Relaxed crystal structures

PbTm2Se4 (Pnma), relaxed in r2SCAN+rVV10:
{"group": "Pnma", "cell": {"a": 12.594, "b": 4.04, "c": 14.609}, "sites": [["Pb", "4c", 0.2551, 0.25, 0.1729], ["Tm", "4c", 0.0579, 0.25, 0.3853], ["Tm", "4c", 0.0878, 0.25, 0.9081], ["Se", "4c", 0.0919, 0.25, 0.5732], ["Se", "4c", 0.2977, 0.25, 0.8341], ["Se", "4c", 0.3746, 0.25, 0.5367], ["Se", "4c", 0.4594, 0.25, 0.2839]]}

PbBi2Se4 (Pnma), relaxed in r2SCAN+rVV10:
{"group": "Pnma", "cell": {"a": 12.51, "b": 4.175, "c": 15.302}, "sites": [["Pb", "4c", 0.2267, 0.25, 0.1633], ["Bi", "4c", 0.0798, 0.25, 0.3968], ["Bi", "4c", 0.0723, 0.25, 0.8983], ["Se", "4c", 0.0746, 0.25, 0.5886], ["Se", "4c", 0.2744, 0.25, 0.8085], ["Se", "4c", 0.353, 0.25, 0.523], ["Se", "4c", 0.5019, 0.25, 0.2853]]}

PbTmBiS4 (Pnma), relaxed in r2SCAN+rVV10:
{"group": "Pnma", "cell": {"a": 11.992, "b": 3.966, "c": 14.455}, "sites": [["Pb", "4c", 0.2312, 0.25, 0.1627], ["Bi", "4c", 0.0736, 0.25, 0.3885], ["Tm", "4c", 0.0726, 0.25, 0.8993], ["S", "4c", 0.0789, 0.25, 0.5872], ["S", "4c", 0.2707, 0.25, 0.8117], ["S", "4c", 0.3692, 0.25, 0.5165], ["S", "4c", 0.5008, 0.25, 0.2918]]}

SrBi2S4 (Pnma), relaxed in r2SCAN+rVV10:
{"group": "Pnma", "cell": {"a": 12.119, "b": 4.043, "c": 14.679}, "sites": [["Sr", "4c", 0.2436, 0.25, 0.1623], ["Bi", "4c", 0.0704, 0.25, 0.3881], ["Bi", "4c", 0.0784, 0.25, 0.8995], ["S", "4c", 0.0867, 0.25, 0.5828], ["S", "4c", 0.2889, 0.25, 0.8159], ["S", "4c", 0.3644, 0.25, 0.5323], ["S", "4c", 0.4795, 0.25, 0.2837]]}

PbScInS4 (Pnma), relaxed in r2SCAN+rVV10:
{"group": "Pnma", "cell": {"a": 11.687, "b": 3.792, "c": 13.725}, "sites": [["Pb", "4c", 0.2414, 0.25, 0.1645], ["In", "4c", 0.0647, 0.25, 0.3886], ["Sc", "4c", 0.0797, 0.25, 0.9023], ["S", "4c", 0.0908, 0.25, 0.574], ["S", "4c", 0.2919, 0.25, 0.8387], ["S", "4c", 0.3769, 0.25, 0.5259], ["S", "4c", 0.4718, 0.25, 0.2857]]}
